Relaxed structures from a DFT study of CoCp2 adsorbed on α-cristobalite SiO2(101) with 2.4 OSiMe3 and 2.4 OH per nm²

They can include metastable forms and reference structures, such as a clean host or a free molecule. Learned potentials proposed many of the starting structures, and made any amorphous part.

A slab (C12H48O64Si36), relaxed in r2SCAN+rVV10 with the first 40 atoms held:
160
Lattice="12.8567 0 0 -2.0524 12.6918 0 0 0 29" pbc="T T F"
H 7.08 2.814 5
H 3.353 5.987 5
H -0.375 9.16 5
H 8.755 12.333 5
H 1.73 0.184 5.474
H 10.859 3.357 5.474
H 7.132 6.53 5.474
H 3.405 9.703 5.474
O 5.86 1.102 6.332
O 2.133 4.275 6.332
O 11.262 7.448 6.332
O 7.535 10.621 6.332
Si 6.589 2.542 6.355
Si 2.862 5.715 6.355
Si -0.866 8.888 6.355
Si 8.264 12.061 6.355
Si 2.254 0.294 6.843
O 9.267 0.518 6.773
Si 11.383 3.467 6.843
O 5.539 3.691 6.773
Si 7.656 6.64 6.843
O 1.812 6.864 6.773
Si 3.929 9.813 6.843
O 10.941 10.037 6.773
O 0 2.816 6.898
O 9.129 5.989 6.898
O 5.402 9.162 6.898
O 1.675 12.335 6.898
Si 5.232 0.017 7.345
O 2.383 1.84 7.29
Si 1.505 3.19 7.345
O 11.512 5.013 7.29
Si 10.634 6.363 7.345
O 7.785 8.186 7.29
Si 6.907 9.536 7.345
O 4.058 11.358 7.29
O 7.806 2.577 7.414
O 4.078 5.75 7.414
O 0.351 8.923 7.414
O 9.48 12.096 7.414
Si 9.103 1.722 7.84
Si 5.376 4.891 7.849
Si 1.648 8.068 7.84
Si 10.778 11.236 7.85
O 10.412 2.669 7.866
O 6.681 5.844 7.866
O 2.957 9.015 7.866
O -0.773 12.19 7.866
O 5.277 0.64 8.835
O 1.537 3.802 8.846
O 10.68 6.986 8.835
O 6.938 10.148 8.845
O 8.874 1.146 9.327
O 5.18 4.296 9.337
O 1.419 7.492 9.327
O 10.582 10.642 9.338
O 9.609 5.057 10.246
O 2.153 11.402 10.247
Si 4.852 0.191 10.324
O 0.487 1.882 10.283
Si 1.121 3.366 10.345
Si 10.255 6.537 10.324
O 5.888 8.228 10.282
Si 6.522 9.712 10.344
O 3.628 6.949 10.65
O 11.083 0.604 10.652
Si 9.585 1.181 10.774
O 7.36 3.778 10.758
Si 5.846 4.33 10.811
Si 2.13 7.527 10.774
O -0.096 10.123 10.76
Si -1.609 10.675 10.813
O 3.734 1.205 10.898
O 0.017 4.384 10.941
O 9.137 7.552 10.896
O 5.417 10.73 10.941
O 6.131 0.248 11.303
Si 12.544 0.89 11.284
O 2.4 3.421 11.327
Si 8.852 4.083 11.301
O 11.534 6.594 11.304
Si 5.088 7.235 11.283
O 7.801 9.767 11.326
Si 1.397 10.428 11.301
O 9.653 2.681 11.387
O 5.886 5.838 11.401
O 2.199 9.027 11.386
O -1.568 12.183 11.402
O 8.735 0.242 11.763
O 4.98 3.381 11.785
O 1.28 6.588 11.764
O 10.379 9.728 11.787
Si 3.623 2.505 11.855
Si -0.078 5.719 11.852
Si 9.024 8.85 11.854
Si 5.324 12.065 11.852
O 12.452 1.497 12.784
O 8.868 4.725 12.793
O 4.993 7.842 12.783
O 1.414 11.069 12.794
H 12.058 2.367 12.903
H 8.518 5.615 12.907
H 4.6 8.712 12.901
H 1.059 11.957 12.909
O 3.362 1.991 13.357
O -0.288 5.317 13.392
O 8.757 8.332 13.354
O 5.114 11.665 13.392
H 7.45 2.014 13.623
H -0.018 8.36 13.635
H 5.726 1.71 13.836
H 11.117 8.043 13.843
H 3.635 5.009 14.069
H 9.041 11.34 14.097
C 6.697 1.629 14.319
C -0.769 7.967 14.328
H 0.805 3.514 14.396
H 6.198 9.855 14.392
H 5.086 4.14 14.562
H 10.484 10.46 14.594
Si 3.113 2.705 14.848
C 4.04 4.322 14.818
Si -0.316 6.224 14.795
Si 8.501 9.033 14.85
C 9.436 10.644 14.842
Si 5.086 12.575 14.792
H 9.558 0.385 14.894
H 2.102 6.734 14.886
H 0.828 1.861 15.007
H 6.21 8.2 15.001
C 1.283 2.848 15.113
C 6.671 9.185 15.108
H 6.708 2.29 15.189
H -0.765 8.624 15.201
H 10.359 5.254 15.42
H 2.898 11.617 15.409
C 1.363 6.338 15.586
C 6.763 12.679 15.59
H 4.011 4.835 15.781
H 9.402 11.147 15.811
C 11.343 5.315 15.888
C 3.88 11.675 15.882
H 11.705 4.293 16.025
H 1.733 5.391 15.974
H 4.237 10.652 16.022
H 7.127 11.728 15.971
H 3.303 0.6 16.133
H 1.069 3.211 16.12
H 8.675 6.909 16.104
H 6.457 9.548 16.116
H 4.826 1.489 16.21
C 3.744 1.597 16.199
H 10.199 7.793 16.208
C 9.118 7.903 16.19
H 8.753 0.683 16.431
H 1.301 7.04 16.424
H 11.23 5.768 16.874
H 3.764 12.129 16.867
H 3.44 2.022 17.16
H 8.807 8.313 17.155
